Relaxed structures: Sr2Ir2CuSi3

One point defect at a time was put into Sr2Ir2CuSi3: Cu-on-Si antisite (next to 4 Ir and 1 Si); Si-on-Cu antisite; O interstitial. The perfect cell has 32 atoms. Its lattice was held, and the atoms relaxed.

Sr2Ir2CuSi3 (Amm2), relaxed in PBEsol:
{"group": "Amm2", "cell": {"a": 4.134, "b": 4.191, "c": 17.104}, "sites": [["Cu", "2a", 0, 0, 0.6361], ["Ir", "2a", 0, 0, 0.351], ["Ir", "2b", 0.5, 0, 0.8514], ["Si", "2a", 0, 0, 0.7791], ["Si", "2b", 0.5, 0, 0.423], ["Si", "2b", 0.5, 0, 0.5675], ["Sr", "2a", 0, 0, 0.9996], ["Sr", "2b", 0.5, 0, 0.2027]]}

A neutral Cu-on-Si antisite (next to 4 Ir and 1 Si) in Sr2Ir2CuSi3 (Amm2), 32-atom cell, relaxed in r2SCAN:
32
Lattice="0 8.4931 0 -8.3147 -4.2465 0 4.1574 2.1233 8.5713" pbc="T T T"
Sr -8.286 -4.211 0.03
Sr -8.283 -0.036 0.04
Sr -4.186 -0.036 0.03
Sr -4.189 4.282 0.04
Cu -6.236 -2.123 1.105
Si -6.236 2.123 1.384
Si -2.067 2.123 1.368
Si -2.091 6.37 1.368
Ir -2.079 0 2.541
Ir -2.079 4.247 2.546
Ir -6.237 0.033 2.58
Ir -4.14 2.122 2.557
Ir -0.018 2.123 2.598
Ir -6.235 4.213 2.58
Ir -4.139 6.37 2.598
Ir -0.017 6.371 2.557
Si -4.168 -0.008 3.732
Si 0.011 0.008 3.732
Si 0.011 4.238 3.74
Si -4.169 4.256 3.74
Sr -2.076 2.141 5.075
Sr 2.079 2.123 5.105
Sr -2.082 6.352 5.075
Sr 2.079 6.37 5.102
Cu -4.155 0.006 6.216
Cu -0.003 8.487 6.216
Cu -4.157 4.242 6.277
Cu 0 4.251 6.277
Si -2.079 0 7.334
Si -2.079 4.247 7.448
Si 2.081 4.252 7.432
Si 2.077 8.488 7.432

A neutral Cu-on-Si antisite (next to 4 Ir and 1 Si) in Sr2Ir2CuSi3 (Amm2), 32-atom cell, relaxed in PBEsol:
32
Lattice="0 8.3819 0 -8.2673 -4.1909 0 4.1337 2.0955 8.552" pbc="T T T"
Sr -8.236 -4.159 0.041
Sr -4.165 -0.032 0.041
Sr -8.233 -0.032 0.05
Sr -4.168 4.223 0.05
Cu -6.2 -2.095 1.081
Si -6.2 2.095 1.372
Si -2.05 2.096 1.353
Si -2.084 6.285 1.353
Ir -2.067 0 2.538
Ir -2.067 4.191 2.544
Ir -6.202 0.015 2.573
Ir -4.116 2.095 2.552
Ir -0.002 2.096 2.588
Ir -6.199 4.176 2.573
Ir -4.131 6.286 2.588
Ir -0.018 6.287 2.552
Si -4.143 -0.006 3.749
Si 0.009 0.006 3.749
Si -4.144 4.197 3.76
Si 0.01 4.185 3.76
Sr -2.063 2.112 5.054
Sr 2.067 2.095 5.085
Sr -2.071 6.27 5.054
Sr 2.067 6.286 5.075
Cu -4.134 0.007 6.197
Cu 0 8.375 6.197
Cu -4.135 4.186 6.253
Cu 0.001 4.196 6.253
Si -2.067 0 7.315
Si -2.067 4.191 7.426
Si 2.071 4.197 7.41
Si 2.062 8.376 7.41

A neutral Si-on-Cu antisite in Sr2Ir2CuSi3 (Amm2), 32-atom cell, relaxed in r2SCAN:
32
Lattice="0 8.4931 0 -8.3147 -4.2465 0 4.1574 2.1233 8.5713" pbc="T T T"
Sr -8.309 0.026 -0.001
Sr -4.157 0 0.004
Sr -4.157 4.247 0.022
Sr -0.006 8.467 -0.001
Si -6.263 -2.117 1.344
Si -6.232 2.118 1.332
Si -2.052 2.117 1.344
Si -2.082 6.375 1.332
Ir -4.169 -2.121 2.536
Ir -4.145 2.121 2.536
Ir -6.245 4.245 2.539
Ir -2.07 4.248 2.539
Ir -6.224 0 2.556
Ir -2.091 0 2.556
Ir 0 2.123 2.568
Ir 0 6.37 2.551
Si -4.157 4.247 3.745
Si -4.157 0 3.752
Si -0.016 -0.004 3.774
Si 0.016 4.251 3.774
Sr 2.081 2.084 5.102
Sr -2.081 2.162 5.102
Sr -2.087 6.334 5.09
Sr 2.087 6.406 5.09
Cu -4.157 4.247 6.241
Cu 0.023 4.259 6.236
Cu -0.023 8.48 6.236
Si -4.157 0 6.271
Si -2.084 -0.005 7.427
Si -2.054 4.25 7.416
Si 2.084 4.251 7.427
Si 2.054 8.489 7.416

A neutral Si-on-Cu antisite in Sr2Ir2CuSi3 (Amm2), 32-atom cell, relaxed in PBEsol:
32
Lattice="0 8.3819 0 -8.2673 -4.1909 0 4.1337 2.0955 8.552" pbc="T T T"
Sr -8.262 0.023 0.002
Sr -4.134 0 0.011
Sr -4.134 4.191 0.026
Sr -0.005 8.359 0.002
Si -6.226 -2.091 1.328
Si -6.197 2.091 1.314
Si -2.042 2.091 1.328
Si -2.07 6.291 1.314
Ir -4.144 -2.095 2.532
Ir -4.123 2.095 2.532
Ir -6.208 4.189 2.537
Ir -2.059 4.193 2.537
Ir 0 6.286 2.546
Ir -6.193 0 2.55
Ir -2.074 0 2.55
Ir 0 2.095 2.563
Si -4.134 0 3.754
Si -0.014 -0.004 3.785
Si -4.134 4.191 3.762
Si 0.014 4.195 3.785
Sr -2.068 2.132 5.086
Sr 2.068 2.058 5.086
Sr -2.074 6.252 5.074
Sr 2.074 6.32 5.074
Cu -4.134 4.191 6.225
Cu 0.019 4.204 6.22
Cu -0.019 8.369 6.22
Si -4.134 0 6.257
Si -2.067 -0.005 7.405
Si -2.044 4.195 7.393
Si 2.067 4.196 7.405
Si 2.044 8.378 7.393

A neutral O interstitial in Sr2Ir2CuSi3 (Amm2), 32-atom cell, relaxed in r2SCAN:
33
Lattice="0 8.4931 0 -8.3147 -4.2465 0 4.1574 2.1233 8.5713" pbc="T T T"
Sr -8.244 -0.034 0.053
Sr -4.187 4.211 0.056
Si -6.207 -2.135 1.345
Si -6.224 2.109 1.347
Si -2.064 6.35 1.339
Si -2.053 2.179 1.431
Ir -2.061 0 2.545
Ir -6.206 -0.012 2.556
Ir -4.145 2.119 2.58
Ir 0.034 2.118 2.588
Ir -6.227 4.236 2.556
Ir -2.055 4.268 2.597
Ir -4.135 6.365 2.572
Ir 0.013 6.366 2.565
Si -4.134 -0.008 3.78
Si -4.147 4.24 3.79
Si 0.04 4.248 3.791
Si 0.008 8.477 3.782
Sr -2.039 2.119 5.12
Sr 2.1 2.068 5.109
Sr -2.078 6.367 5.126
Sr 2.098 6.367 5.064
Cu -4.083 0.122 6.219
Cu -0.03 4.374 6.224
Cu -4.149 4.176 6.267
Cu 0.028 8.418 6.263
Si -2.049 -0.03 7.437
O 2.097 2.672 7.369
Si -2.069 4.214 7.44
Si 2.1 4.349 7.393
Si 2.097 8.224 7.447
Sr 0.058 2.108 8.549
Sr 4.136 10.603 8.552

A neutral O interstitial in Sr2Ir2CuSi3 (Amm2), 32-atom cell, relaxed in PBEsol:
33
Lattice="0 8.3819 0 -8.2673 -4.1909 0 4.1337 2.0955 8.552" pbc="T T T"
Sr -8.203 -0.03 0.063
Sr -4.157 4.158 0.066
Si -6.173 -2.106 1.333
Si -6.188 2.084 1.335
Si -2.052 6.27 1.325
Si -2.041 2.147 1.404
Ir -2.049 0 2.542
Ir -6.17 -0.011 2.55
Ir -4.121 2.091 2.572
Ir 0.032 2.091 2.581
Ir -6.192 4.182 2.552
Ir -2.044 4.212 2.592
Ir -4.112 6.282 2.568
Ir 0.013 6.284 2.56
Si -4.11 -0.006 3.793
Si -4.123 4.184 3.801
Si 0.039 4.194 3.8
Si 0.007 8.368 3.796
Sr 2.086 6.285 5.046
Sr 2.088 2.049 5.094
Sr -2.025 2.092 5.095
Sr -2.069 6.284 5.102
Cu -4.067 0.126 6.207
Cu -4.125 4.113 6.246
Cu -0.024 4.318 6.211
Cu 0.027 8.302 6.244
Si -2.038 -0.027 7.411
O 2.087 2.6 7.358
Si -2.056 4.162 7.413
Si 2.088 4.295 7.374
Si 2.085 8.117 7.422
Sr 0.058 2.082 8.538
Sr 4.114 10.464 8.541
